Relaxed structures from a DFT study of Ru(Me-amd)2(CO)2 adsorbed on Ru(10-15) precovered with 5.9 CO per nm²

They can include metastable forms and reference structures, such as a clean host or a free molecule. Learned potentials proposed many of the starting structures, and made any amorphous part.

A slab (C20H18N4O12Ru101), relaxed in rev-vdW-DF2 with the first 50 atoms held:
155
Lattice="14.2115 0 0 -6.4626 11.9131 0 0 0 25" pbc="T T F"
Ru 7.378 0.919 6
Ru 6.086 3.301 6
Ru 4.793 5.684 6
Ru 3.501 8.067 6
Ru 2.208 10.449 6
Ru 0.273 0.148 6.134
Ru -1.02 2.53 6.134
Ru -2.312 4.913 6.134
Ru -3.605 7.296 6.134
Ru -4.897 9.678 6.134
Ru 4.793 1.058 6.803
Ru 3.501 3.441 6.803
Ru 2.208 5.824 6.803
Ru 0.916 8.206 6.803
Ru -0.377 10.589 6.803
Ru 11.899 0.287 6.937
Ru 10.607 2.67 6.937
Ru 9.314 5.053 6.937
Ru 8.022 7.435 6.937
Ru 6.729 9.818 6.937
Ru 2.208 1.198 7.607
Ru 0.916 3.581 7.607
Ru -0.377 5.963 7.607
Ru -1.669 8.346 7.607
Ru -2.962 10.729 7.607
Ru 9.314 0.427 7.741
Ru 8.022 2.81 7.741
Ru 6.729 5.192 7.741
Ru 5.437 7.575 7.741
Ru 4.144 9.957 7.741
Ru -0.377 1.338 8.411
Ru -1.669 3.72 8.411
Ru -2.962 6.103 8.411
Ru -4.254 8.485 8.411
Ru -5.547 10.868 8.411
Ru 6.729 0.567 8.544
Ru 5.437 2.949 8.544
Ru 4.144 5.332 8.544
Ru 2.852 7.714 8.544
Ru 1.559 10.097 8.544
Ru 11.25 1.477 9.214
Ru 9.957 3.86 9.214
Ru 8.665 6.242 9.214
Ru 7.372 8.625 9.214
Ru 6.08 11.008 9.214
Ru 4.144 0.706 9.348
Ru 2.852 3.089 9.348
Ru 1.559 5.471 9.348
Ru 0.267 7.854 9.348
Ru -1.026 10.237 9.348
Ru 8.651 1.603 9.995
Ru 7.35 3.979 9.979
Ru 6.067 6.375 10.001
Ru 4.775 8.775 9.999
Ru 3.486 11.149 10.001
Ru 1.574 0.846 10.136
Ru 0.268 3.219 10.137
Ru -1.018 5.61 10.124
Ru -2.311 7.995 10.136
Ru -3.586 10.369 10.134
Ru 6.056 1.749 10.816
Ru 4.78 4.142 10.822
Ru 3.496 6.53 10.79
Ru 2.199 8.877 10.799
Ru 0.89 11.273 10.773
Ru 13.18 0.967 10.945
Ru 11.865 3.357 10.935
Ru 10.575 5.732 10.898
Ru 9.316 8.136 10.938
Ru 8.028 10.539 10.898
Ru 3.469 1.877 11.639
Ru 2.171 4.237 11.606
Ru -0.409 9.037 11.618
Ru 10.596 1.123 11.686
Ru 9.317 3.46 11.69
Ru 7.976 5.925 11.685
Ru 0.867 6.657 11.676
Ru 6.73 8.274 11.683
Ru 5.441 10.682 11.691
Ru -1.685 11.436 11.669
Ru 0.88 2.007 12.338
Ru -1.75 6.739 12.315
Ru -0.449 4.374 12.368
Ru -4.279 11.55 12.405
Ru 8.014 1.241 12.545
Ru 5.406 6.059 12.454
Ru 4.18 8.425 12.514
Ru -2.976 9.055 12.457
Ru 2.791 10.784 12.565
Ru 6.751 3.659 12.657
Ru 8.615 9.285 13.12
Ru 12.57 2.148 13.232
Ru 11.254 4.497 13.18
C 8.481 4.615 13.181
Ru 9.901 6.903 13.157
Ru 7.362 11.668 13.213
Ru 4.226 3.826 13.348
Ru 1.617 8.619 13.291
Ru 0.205 10.909 13.324
Ru 5.458 1.452 13.396
Ru 2.889 6.233 13.401
C 6.4 9.64 13.352
C 1.01 5.623 13.537
C 8.677 1.762 14.241
O 9.259 4.995 14.153
O 5.569 9.159 14.175
O 0.237 5.124 14.358
C 3.199 10.903 14.411
C -4.518 11.261 14.397
C 5.934 4.038 14.475
H -0.599 8.689 14.482
H -1.29 7.038 14.614
N -2.702 8.653 14.55
C 12.602 0.81 14.699
Ru -2.627 10.818 14.712
C 11.898 3.411 14.77
C 2.76 7.713 14.777
N 9.148 8.192 14.796
C 3.407 5.065 14.897
C -1.398 8.096 14.95
N 4.396 0.856 15.085
C -3.76 7.82 15.065
O -5.526 11.551 15.056
N -0.348 11.211 15.241
H 2.624 1.959 15.258
O 9.083 2.088 15.276
C 5.741 0.681 15.445
H 7.133 8.175 15.395
O 3.425 10.975 15.543
O 6.291 4.381 15.556
C 8.088 7.756 15.726
O 12.367 0.478 15.794
H 7.992 6.66 15.759
C 3.524 1.744 15.853
O 11.907 3.507 15.942
O 2.924 8.004 15.911
H -1.272 8.105 16.045
H 4.025 2.683 16.106
O 3.333 4.849 16.051
H -2.587 6.328 16.137
H 0.573 9.518 16.104
C -3.494 6.928 16.255
H 9.893 6.222 16.395
C 0.34 10.555 16.366
C -3.064 10.538 16.499
C 6.313 1.407 16.625
H 6.109 2.48 16.588
H 1.292 11.052 16.596
H 7.397 1.278 16.696
H 8.311 8.135 16.735
H 3.209 1.248 16.788
H -3.396 7.531 17.175
H -0.293 10.567 17.268
H 5.859 1.009 17.552
O -3.43 10.299 17.573

A slab (C20H18N4O12Ru101), relaxed in rev-vdW-DF2 with the first 50 atoms held:
155
Lattice="14.2115 0 0 -6.4626 11.9131 0 0 0 25" pbc="T T F"
Ru 7.378 0.919 6
Ru 6.086 3.301 6
Ru 4.793 5.684 6
Ru 3.501 8.067 6
Ru 2.208 10.449 6
Ru 0.273 0.148 6.134
Ru -1.02 2.53 6.134
Ru -2.312 4.913 6.134
Ru -3.605 7.296 6.134
Ru -4.897 9.678 6.134
Ru 4.793 1.058 6.803
Ru 3.501 3.441 6.803
Ru 2.208 5.824 6.803
Ru 0.916 8.206 6.803
Ru -0.377 10.589 6.803
Ru 11.899 0.287 6.937
Ru 10.607 2.67 6.937
Ru 9.314 5.053 6.937
Ru 8.022 7.435 6.937
Ru 6.729 9.818 6.937
Ru 2.208 1.198 7.607
Ru 0.916 3.581 7.607
Ru -0.377 5.963 7.607
Ru -1.669 8.346 7.607
Ru -2.962 10.729 7.607
Ru 9.314 0.427 7.741
Ru 8.022 2.81 7.741
Ru 6.729 5.192 7.741
Ru 5.437 7.575 7.741
Ru 4.144 9.957 7.741
Ru -0.377 1.338 8.411
Ru -1.669 3.72 8.411
Ru -2.962 6.103 8.411
Ru -4.254 8.485 8.411
Ru -5.547 10.868 8.411
Ru 6.729 0.567 8.544
Ru 5.437 2.949 8.544
Ru 4.144 5.332 8.544
Ru 2.852 7.714 8.544
Ru 1.559 10.097 8.544
Ru 11.25 1.477 9.214
Ru 9.957 3.86 9.214
Ru 8.665 6.242 9.214
Ru 7.372 8.625 9.214
Ru 6.08 11.008 9.214
Ru 4.144 0.706 9.348
Ru 2.852 3.089 9.348
Ru 1.559 5.471 9.348
Ru 0.267 7.854 9.348
Ru -1.026 10.237 9.348
Ru 8.652 1.601 10.01
Ru 7.348 3.992 9.994
Ru 6.07 6.379 9.993
Ru 4.769 8.764 10.011
Ru 3.49 11.144 10
Ru 1.573 0.84 10.119
Ru 0.268 3.233 10.134
Ru -1.022 5.617 10.128
Ru -2.314 7.993 10.137
Ru -3.586 10.372 10.134
Ru 6.091 1.759 10.808
Ru 4.784 4.122 10.787
Ru 3.477 6.542 10.797
Ru 2.208 8.892 10.795
Ru 0.889 11.275 10.767
Ru 13.178 0.966 10.948
Ru 11.864 3.352 10.937
Ru 10.564 5.741 10.918
Ru 9.315 8.128 10.937
Ru 8.026 10.55 10.889
Ru 3.468 1.893 11.629
Ru 2.195 4.266 11.609
Ru -0.414 9.05 11.609
Ru -1.675 11.43 11.642
Ru 10.589 1.124 11.693
Ru 9.32 3.456 11.701
Ru 7.981 5.917 11.7
Ru 0.874 6.639 11.663
Ru 6.728 8.28 11.683
Ru 5.446 10.675 11.695
Ru -1.761 6.75 12.319
Ru 0.891 2.034 12.432
Ru -0.488 4.408 12.363
Ru -2.974 9.089 12.439
Ru -4.264 11.55 12.408
Ru 7.967 1.224 12.463
Ru 5.42 6.016 12.54
Ru 4.163 8.437 12.525
Ru 6.691 3.621 12.598
Ru 2.8 10.826 12.571
Ru 8.608 9.294 13.095
Ru 4.201 3.768 13.226
Ru 11.227 4.505 13.184
C 8.453 4.552 13.184
Ru 9.918 6.941 13.194
Ru 7.377 11.651 13.221
Ru 5.452 1.438 13.335
Ru 12.47 2.144 13.275
Ru 1.594 8.59 13.308
Ru 0.229 10.929 13.311
Ru 2.871 6.129 13.431
C 6.384 9.668 13.364
C 0.94 5.828 13.58
O 9.195 4.987 14.159
O 5.537 9.192 14.175
C 0.944 2.525 14.258
O 0.087 5.345 14.335
C 3.192 11.451 14.305
C 5.907 6.072 14.365
C -4.379 11.414 14.431
N -2.631 8.837 14.538
H -0.519 8.837 14.49
H -1.246 7.209 14.638
C 12.666 0.762 14.713
C 11.441 3.094 14.721
N 9.22 8.389 14.814
Ru -2.475 11.026 14.765
C 2.59 8.55 14.931
C -3.688 7.992 15.043
C -1.34 8.269 14.955
O -5.416 11.598 15.069
N 4.684 1.065 15.206
C 3.112 5.529 15.197
N -0.178 11.297 15.246
C 6.06 0.808 15.307
O 0.975 2.811 15.384
O 3.364 11.802 15.398
O 6.183 6.049 15.492
H 7.26 8.567 15.563
O 12.531 0.458 15.835
H 3.006 2.171 15.803
O 11.026 3.08 15.822
H 8.022 1.486 15.888
H 6.775 2.744 15.92
C 8.243 8.231 15.904
O 3.105 8.622 15.969
C 6.969 1.683 16.127
C 4.039 2.009 16.117
H 4.571 2.972 16.136
H -2.514 6.513 16.135
H -1.225 8.3 16.05
C -3.427 7.106 16.245
H 8.152 7.192 16.241
O 3.171 5.204 16.312
H 0.496 9.621 16.332
H 9.962 6.394 16.371
C 0.444 10.707 16.44
C -2.9 10.748 16.547
H 1.467 11.083 16.582
H 8.563 8.861 16.75
H 4.031 1.596 17.141
H 6.825 1.509 17.209
H -3.343 7.705 17.171
H -0.15 10.95 17.338
O -3.231 10.546 17.64

A slab (C20H18N4O12Ru101), relaxed in rev-vdW-DF2 with the first 50 atoms held:
155
Lattice="14.2115 0 0 -6.4626 11.9131 0 0 0 25" pbc="T T F"
Ru 7.378 0.919 6
Ru 6.086 3.301 6
Ru 4.793 5.684 6
Ru 3.501 8.067 6
Ru 2.208 10.449 6
Ru 0.273 0.148 6.134
Ru -1.02 2.53 6.134
Ru -2.312 4.913 6.134
Ru -3.605 7.296 6.134
Ru -4.897 9.678 6.134
Ru 4.793 1.058 6.803
Ru 3.501 3.441 6.803
Ru 2.208 5.824 6.803
Ru 0.916 8.206 6.803
Ru -0.377 10.589 6.803
Ru 11.899 0.287 6.937
Ru 10.607 2.67 6.937
Ru 9.314 5.053 6.937
Ru 8.022 7.435 6.937
Ru 6.729 9.818 6.937
Ru 2.208 1.198 7.607
Ru 0.916 3.581 7.607
Ru -0.377 5.963 7.607
Ru -1.669 8.346 7.607
Ru -2.962 10.729 7.607
Ru 9.314 0.427 7.741
Ru 8.022 2.81 7.741
Ru 6.729 5.192 7.741
Ru 5.437 7.575 7.741
Ru 4.144 9.957 7.741
Ru -0.377 1.338 8.411
Ru -1.669 3.72 8.411
Ru -2.962 6.103 8.411
Ru -4.254 8.485 8.411
Ru -5.547 10.868 8.411
Ru 6.729 0.567 8.544
Ru 5.437 2.949 8.544
Ru 4.144 5.332 8.544
Ru 2.852 7.714 8.544
Ru 1.559 10.097 8.544
Ru 11.25 1.477 9.214
Ru 9.957 3.86 9.214
Ru 8.665 6.242 9.214
Ru 7.372 8.625 9.214
Ru 6.08 11.008 9.214
Ru 4.144 0.706 9.348
Ru 2.852 3.089 9.348
Ru 1.559 5.471 9.348
Ru 0.267 7.854 9.348
Ru -1.026 10.237 9.348
Ru 8.643 1.608 10.01
Ru 7.35 3.982 9.991
Ru 6.068 6.37 10.017
Ru 4.767 8.77 9.998
Ru 3.49 11.141 9.992
Ru 1.574 0.83 10.124
Ru 0.266 3.226 10.127
Ru -1.02 5.618 10.122
Ru -2.314 7.992 10.144
Ru -3.585 10.37 10.132
Ru 6.063 1.761 10.826
Ru 4.784 4.132 10.818
Ru 3.5 6.52 10.778
Ru 2.201 8.889 10.762
Ru 0.898 11.291 10.758
Ru 13.163 0.967 10.948
Ru 11.86 3.372 10.925
Ru 10.592 5.733 10.913
Ru 9.306 8.141 10.945
Ru 8.013 10.531 10.918
Ru 2.172 4.28 11.617
Ru -0.405 9.043 11.599
Ru -1.677 11.441 11.646
Ru 10.581 1.121 11.683
Ru 3.467 1.886 11.666
Ru 9.324 3.459 11.702
Ru 7.99 5.927 11.692
Ru 0.887 6.649 11.651
Ru 6.744 8.243 11.695
Ru 5.424 10.702 11.716
Ru 0.835 1.97 12.348
Ru -1.705 6.763 12.323
Ru -4.268 11.504 12.406
Ru 7.969 1.226 12.478
Ru -0.44 4.417 12.454
Ru 5.404 6.082 12.484
Ru -2.986 9.077 12.453
Ru 4.167 8.441 12.581
Ru 2.811 10.835 12.562
Ru 6.783 3.661 12.679
Ru 11.224 4.504 13.198
C 8.511 4.579 13.196
Ru 9.955 6.913 13.173
Ru 1.612 8.582 13.227
C 5.887 9.35 13.201
Ru 8.661 9.281 13.161
Ru 12.471 2.138 13.254
Ru 0.249 10.904 13.279
Ru 7.415 11.726 13.256
Ru 5.494 1.376 13.382
C 2.592 2.761 13.422
Ru 4.226 3.87 13.386
Ru 2.866 6.273 13.382
O 9.254 5.052 14.158
O 6.637 9.755 14.17
O 1.755 2.394 14.266
C 5.954 4.499 14.327
C -0.148 4.678 14.305
C 3.325 11.148 14.348
C -4.315 11.4 14.442
C 11.11 2.902 14.535
H -0.496 8.816 14.473
H -1.166 7.166 14.585
N -2.601 8.759 14.552
C 12.837 0.955 14.792
C 2.731 7.713 14.763
N 9.271 8.227 14.822
Ru -2.431 10.959 14.769
C 3.262 5.068 14.891
C -1.289 8.216 14.939
C -3.627 7.901 15.075
O -5.342 11.63 15.076
N -0.08 11.19 15.228
C 6.149 0.694 15.334
N 4.77 0.953 15.275
O -0.012 4.853 15.446
O 6.285 4.961 15.377
O 10.466 2.711 15.503
H 7.274 8.188 15.475
O 3.631 11.321 15.453
H 8.159 6.686 15.816
C 8.241 7.781 15.783
O 12.758 0.71 15.933
H 8.128 1.354 15.864
O 2.893 8.029 15.895
H 3.087 1.965 16.029
H 6.883 2.604 16.022
O 3.159 4.847 16.041
H -1.155 8.218 16.032
H -2.411 6.418 16.113
C 7.084 1.536 16.156
H 0.726 9.489 16.188
C 4.143 1.823 16.276
H 4.639 2.801 16.323
C -3.326 7.001 16.254
H 10.071 6.285 16.404
C 0.576 10.555 16.38
C -2.849 10.641 16.547
H 1.564 10.997 16.566
H 8.485 8.169 16.784
H 6.987 1.302 17.232
H -3.215 7.595 17.179
H 4.219 1.341 17.266
H -0.042 10.679 17.286
O -3.181 10.408 17.633
